Relaxed structures: I-4 ZnAl2Se4(100) on I4/mmm K2HgO2(001)

1 cell of ZnAl2Se4(100) on 4 of K2HgO2(001), with [010] along [1-10]; the film is strained by +0.5% and −1.6% in the plane and +0.7% along its normal. The learned potential PET-MAD placed the film on the substrate, for up to three pairs of terminations. DFT then relaxed up to 6 Å on each side of the interface, with the rest of the substrate held and the rest of the film rigid, and the same atoms of each slab alone.

The interface (14 Al, 12 Hg, 24 K, 24 O, 28 Se and 7 Zn atoms), relaxed in r2SCAN+rVV10:
109
Lattice="3.856 3.856 0 -7.7119 7.7119 0 0 0 56" pbc="T T F"
K -1.921 1.931 7.404
K -5.777 5.787 7.404
K -1.921 5.787 7.404
K -5.777 9.643 7.404
O -3.848 3.859 7.825
O 0.008 3.859 7.825
O -7.704 7.715 7.825
O -3.848 7.715 7.825
Hg 0.004 0.003 9.799
Hg -3.852 3.859 9.799
Hg 0.004 3.859 9.799
Hg -3.852 7.715 9.799
O -0.005 3.855 11.77
O 3.851 3.855 11.77
O -3.861 7.711 11.77
O -0.005 7.711 11.77
K -1.928 1.928 12.155
K 1.928 1.928 12.155
K -5.784 5.784 12.155
K -1.928 5.784 12.155
K 0 0 14.395
K -3.856 3.856 14.395
K 0 3.856 14.395
K -3.856 7.712 14.395
O -1.928 1.928 14.786
O 1.928 1.928 14.786
O -5.784 5.784 14.786
O -1.928 5.784 14.786
Hg -1.928 1.928 16.772
Hg 1.928 1.928 16.772
Hg -5.784 5.784 16.772
Hg -1.928 5.784 16.772
O -1.928 1.928 18.758
O 1.928 1.928 18.758
O -5.784 5.784 18.758
O -1.928 5.784 18.758
K 0 0 19.149
K -3.856 3.856 19.149
K 0 3.856 19.149
K -3.856 7.712 19.149
K -1.928 1.928 21.389
K 1.928 1.928 21.389
K -5.784 5.784 21.389
K -1.928 5.784 21.389
O 0.001 3.855 21.737
O 0.001 0.001 21.789
O -3.855 3.855 21.797
O -3.855 7.714 21.803
Hg -0.024 3.835 23.704
Hg 3.852 3.85 23.758
Hg -3.861 7.705 23.773
Hg -0.021 7.689 23.767
O -0.045 3.817 25.665
O 3.84 3.848 25.727
O -3.869 7.692 25.742
O -0.042 7.67 25.735
K -1.935 9.622 26.145
K 1.905 1.926 26.163
K -1.956 5.725 26.167
K 1.876 5.736 26.166
Se -0.106 3.563 28.673
Se -3.807 11.265 28.757
Al -0.028 1.698 30.045
Zn 0.067 4.894 30.552
Al -3.924 9.975 30.635
Se -1.846 9.284 31.545
Se -2.065 5.476 31.614
Se -5.901 9.401 31.709
Se 2.051 5.426 31.752
Al -1.947 7.394 33.043
Al -1.976 3.552 33.059
Zn -5.757 7.387 33.079
Se 0.04 3.533 34.378
Se -3.974 11.251 34.422
Se -3.816 7.32 34.535
Se -0.037 7.523 34.477
Al -0.022 1.626 35.834
Zn -0.025 5.484 35.848
Al -3.873 9.334 35.841
Se -2.063 5.474 37.219
Se -1.878 9.31 37.166
Se -5.803 9.433 37.249
Se 1.947 5.41 37.308
Al -1.945 3.55 38.632
Zn -5.809 7.412 38.639
Al -1.95 7.41 38.625
Se 0.05 3.526 39.957
Se -0.019 7.505 40.04
Se -3.991 11.258 40.01
Se -3.837 7.338 40.099
Al -0.022 1.626 41.416
Zn -0.025 5.484 41.43
Al -3.873 9.334 41.423
Se -1.878 9.31 42.748
Se -2.063 5.474 42.801
Se -5.803 9.433 42.831
Se 1.935 5.415 42.883
Al -1.942 3.562 44.221
Zn -5.811 7.388 44.208
Al -1.935 7.409 44.205
Se 0.032 3.433 45.542
Se -0.023 7.515 45.642
Se -3.964 11.374 45.577
Se -3.828 7.315 45.703
Al -4.45 9.383 46.666
Zn 0.536 5.415 46.773
Al -0.091 1.654 47.25
Se -5.785 9.248 48.491
Se 1.906 5.597 48.605

The strained slab of I-4 ZnAl2Se4(100) alone (14 Al, 28 Se and 7 Zn atoms), relaxed in r2SCAN+rVV10:
49
Lattice="3.856 3.856 0 -7.7119 7.7119 0 0 0 33.6" pbc="T T F"
Se -0.141 3.551 6.831
Se -3.796 11.243 6.952
Al -0.048 1.694 8.184
Zn 0.064 4.922 8.668
Al -3.938 9.905 8.774
Se -1.86 9.279 9.72
Se -2.061 5.476 9.777
Se 2.039 5.423 9.904
Se -5.915 9.402 9.867
Al -1.969 3.547 11.214
Zn -5.763 7.394 11.245
Al -1.948 7.385 11.215
Se 0.044 3.529 12.538
Se -0.031 7.52 12.636
Se -3.981 11.249 12.582
Se -3.823 7.314 12.701
Al -0.023 1.624 13.993
Zn -0.025 5.482 14.007
Al -3.873 9.331 14
Se -1.879 9.308 15.325
Se -2.063 5.472 15.377
Se -5.803 9.431 15.408
Se 1.946 5.408 15.467
Al -1.945 3.547 16.791
Zn -5.809 7.41 16.798
Al -1.951 7.408 16.784
Se 0.049 3.524 18.116
Se -0.019 7.503 18.199
Se -3.991 11.256 18.169
Se -3.838 7.336 18.258
Al -0.023 1.624 19.575
Zn -0.025 5.482 19.589
Al -3.873 9.331 19.582
Se -1.879 9.308 20.907
Se 1.934 5.413 21.042
Se -2.063 5.472 20.96
Se -5.803 9.431 20.99
Al -1.943 3.56 22.38
Zn -5.812 7.386 22.367
Al -1.935 7.407 22.364
Se 0.031 3.431 23.701
Se -3.965 11.372 23.736
Se -0.024 7.513 23.801
Se -3.829 7.313 23.862
Al -4.451 9.38 24.825
Zn 0.536 5.413 24.932
Al -0.092 1.652 25.409
Se -5.786 9.246 26.65
Se 1.905 5.595 26.764
